Relaxed surfaces of CsRa4B3N6 (Im-3m)

Miller indices refer to the conventional cell with roughly a = 8.4 Å. A slab's termination, or an adsorbate's site, needn't be the most stable one. Unless it was free, the lattice is the bulk crystal's, which may come from another functional.

A (100) slab (9 B, 3 Cs, 18 N and 12 Ra atoms), relaxed in r2SCAN with the first 18 atoms held:
42
Lattice="8.4247 0 0 0 8.4247 0 0 0 29.017" pbc="T T F"
Ra 2.106 2.106 12.402
Ra 6.319 2.106 12.402
Ra 2.106 6.319 12.402
Ra 6.319 6.319 12.402
N 0 0 13.164
B 0 0 14.509
B 4.212 0 14.509
N 4.212 1.345 14.509
B 0 4.212 14.509
N 1.345 4.212 14.509
Cs 4.212 4.212 14.509
N 7.08 4.212 14.509
N 4.212 7.08 14.509
N 0 0 15.853
Ra 2.106 2.106 16.615
Ra 6.319 2.106 16.615
Ra 2.106 6.319 16.615
Ra 6.319 6.319 16.615
Ra 5.99 2.434 8.556
Ra 2.434 5.99 8.556
N 4.212 4.212 8.977
Cs 0 0 9.797
B 4.212 0 10.294
N 5.477 0.463 10.31
N 7.962 2.948 10.31
B 0 4.212 10.294
B 4.212 4.212 10.324
N 0.463 5.477 10.31
N 2.948 7.962 10.31
N 4.212 4.212 11.657
N 4.212 4.212 17.36
B 4.212 0 18.723
N 2.948 0.463 18.707
N 0.463 2.948 18.707
B 0 4.212 18.723
B 4.212 4.212 18.693
N 7.962 5.477 18.707
N 5.477 7.962 18.707
Cs 0 0 19.22
N 4.212 4.212 20.04
Ra 2.434 2.434 20.461
Ra 5.99 5.99 20.461

A (100) slab (9 B, 3 Cs, 18 N and 12 Ra atoms), relaxed in r2SCAN with the first 23 atoms held:
42
Lattice="8.4247 0 0 0 8.4247 0 0 0 30.3619" pbc="T T F"
Cs 0 0 12.402
N 2.867 0 12.402
B 4.212 0 12.402
N 5.557 0 12.402
N 0 2.867 12.402
B 0 4.212 12.402
B 4.212 4.212 12.402
N 0 5.557 12.402
N 4.212 4.212 13.747
Ra 2.106 2.106 14.509
Ra 6.319 2.106 14.509
Ra 2.106 6.319 14.509
Ra 6.319 6.319 14.509
N 0 0 15.27
B 0 0 16.615
B 4.212 0 16.615
N 4.212 1.345 16.615
B 0 4.212 16.615
N 1.345 4.212 16.615
Cs 4.212 4.212 16.615
N 7.08 4.212 16.615
N 4.212 7.08 16.615
N 0 0 17.96
Cs 4.212 4.212 7.104
B 4.212 0 8.628
B 0 4.212 8.628
N 4.212 1.34 8.696
N 1.34 4.212 8.696
N 7.084 4.212 8.696
N 4.212 7.084 8.696
Ra 2.251 2.251 10.253
Ra 6.174 2.251 10.253
Ra 2.251 6.174 10.253
Ra 6.174 6.174 10.253
N 4.212 4.212 11.055
Ra 2.185 2.185 18.648
Ra 6.24 2.185 18.648
Ra 2.185 6.24 18.648
Ra 6.24 6.24 18.648
N 4.212 4.212 19.143
B 4.212 4.212 20.541
N 4.212 4.212 21.839

A (211) slab (9 B, 3 Cs, 18 N and 12 Ra atoms), relaxed in r2SCAN with the first 18 atoms held:
42
Lattice="7.296 0 0 0 11.9143 0 0 0 27.7962" pbc="T T F"
B 0 2.979 12.178
Ra 3.648 2.979 12.178
B 0 8.936 12.178
Ra 3.648 8.936 12.178
N 6.519 2.028 12.727
N 6.519 9.887 12.727
N 4.088 5.957 12.8
Ra 1.216 0 13.898
Cs 4.864 0 13.898
Ra 1.216 5.957 13.898
B 4.864 5.957 13.898
N 5.64 5.957 14.996
N 3.208 2.028 15.069
N 3.208 9.887 15.069
B 2.432 2.979 15.618
Ra 6.08 2.979 15.618
B 2.432 8.936 15.618
Ra 6.08 8.936 15.618
Ra 1.354 9.1 8.883
N 5.986 9.208 9.117
B 4.857 8.512 9.247
Cs 2.271 5.385 9.599
N 3.816 7.73 9.608
N 1.365 11.454 9.806
Ra 6.073 11.67 10.437
B 2.318 11.885 10.636
Ra 6.086 6.288 10.856
N 3.244 0.336 11.544
N 0.733 4.022 11.717
N 0.786 7.948 11.682
N 1.699 4.022 16.079
N 1.646 7.948 16.114
N 6.484 0.336 16.252
Ra 3.642 6.288 16.94
B 0.114 11.885 17.161
Ra 3.655 11.67 17.36
N 1.067 11.454 17.991
Cs 0.161 5.385 18.198
N 5.912 7.73 18.188
B 4.871 8.512 18.549
N 3.742 9.208 18.679
Ra 1.078 9.1 18.914

A (411) slab (18 B, 6 Cs, 36 N and 24 Ra atoms), relaxed in r2SCAN with the first 35 atoms held:
84
Lattice="11.9143 0 0 -5.9571 12.637 0 0 0 29.5623" pbc="T T F"
Ra 0 0.702 12.437
Ra 5.957 0.702 12.437
B -2.979 7.021 12.437
B 2.979 7.021 12.437
N 5.957 3.764 12.712
N 3.93 7.917 12.754
N 7.985 7.917 12.754
Ra 2.979 3.51 13.429
Ra 8.936 3.51 13.429
B 0 9.829 13.429
Cs 5.957 9.829 13.429
N 0 3.257 14.147
N -3.93 11.74 14.105
N 3.93 11.74 14.105
B 2.979 0 14.422
B 8.936 0 14.422
Ra 0 6.319 14.422
Ra 5.957 6.319 14.422
N 3.93 0.897 14.739
N 7.985 0.897 14.739
N 0 9.38 14.697
B 0 2.808 15.415
Cs 5.957 2.808 15.415
Ra -2.979 9.127 15.415
Ra 2.979 9.127 15.415
N 3.93 4.72 16.091
N 7.985 4.72 16.091
N 5.957 8.873 16.133
B 2.979 5.616 16.408
B 8.936 5.616 16.408
Ra 0 11.935 16.408
Ra 5.957 11.935 16.408
N 0 2.36 16.683
N -2.028 6.513 16.725
N 2.028 6.513 16.725
Cs 6.147 1.916 8.783
N 4.523 9.611 9.564
Ra 9.064 4.946 9.773
Cs 0.863 3.853 10.022
B 5.487 10.437 9.998
N 6.595 4.776 10.299
N 4.201 0.46 10.356
Ra 5.673 7.46 10.633
N 6.372 11.144 10.711
N 8.208 0.77 10.845
B 3.206 1.242 10.792
B 9.092 1.762 10.766
N 9.956 2.805 10.818
Ra 0.114 7.761 10.949
N 2.216 1.924 11.386
Ra -2.953 10.898 11.436
Ra 2.865 10.85 11.419
B 6.241 4.25 11.489
N -1.932 6.23 12.071
N 0.03 10.154 12.121
N 1.908 6.238 12.169
Ra 2.928 1.885 17.337
Ra 9.007 2.258 17.284
B 6.152 8.49 17.399
Cs 0.018 8.262 17.676
N 5.927 1.618 18.164
N -1.852 10.479 18.209
Ra 0.118 4.492 18.273
N 1.943 10.403 18.275
B -2.955 11.23 18.376
N -4.076 11.958 18.533
Ra 5.816 4.402 18.749
N 6.303 8.138 18.697
B 3.059 11.029 18.696
Ra 3.518 7.655 18.922
Ra -3.158 7.125 19.164
N 4.195 11.601 19.15
B 6.351 1.164 19.345
N 2.303 3.489 19.45
N 8.41 4.642 19.699
B 2.992 4.534 19.943
N 10.329 2.809 20.025
B 9.366 3.756 19.967
Ra 6.37 10.45 20.078
Ra -0.018 10.887 20.201
N 3.773 5.56 20.282
N 6.808 0.618 20.487
Ra 9.269 0.746 21.148
Cs 1.215 1.733 21.153

A (110) slab (6 B, 2 Cs, 12 N and 8 Ra atoms), relaxed in r2SCAN with the first 12 atoms held:
28
Lattice="7.296 0 0 -2.432 6.8787 0 0 0 26.2667" pbc="T T F"
B 0 0 12.12
Ra 3.648 0 12.12
N 0.776 1.098 12.12
Ra -1.216 3.439 12.12
Cs 2.432 3.439 12.12
N 4.088 5.781 12.12
N 4.087 2.269 14.147
N 0.776 4.61 14.147
Ra 1.216 1.72 15.098
B 4.864 1.72 15.098
B 0 5.159 15.098
Ra 3.648 5.159 15.098
N 5.95 0.952 8.78
N -1.086 5.927 8.78
Ra 1.178 1.666 9.103
Ra 3.686 5.213 9.103
B 5.02 1.61 9.462
B -0.156 5.269 9.462
N 4.127 2.241 10.251
N 0.737 4.638 10.251
N 5.609 1.193 16.121
N -0.745 5.686 16.121
Ra 3.648 0 17.632
Ra -1.216 3.439 17.632
N 1.649 2.332 17.81
N 3.215 4.547 17.81
B 2.432 3.439 17.857
Cs 0 0 19.006
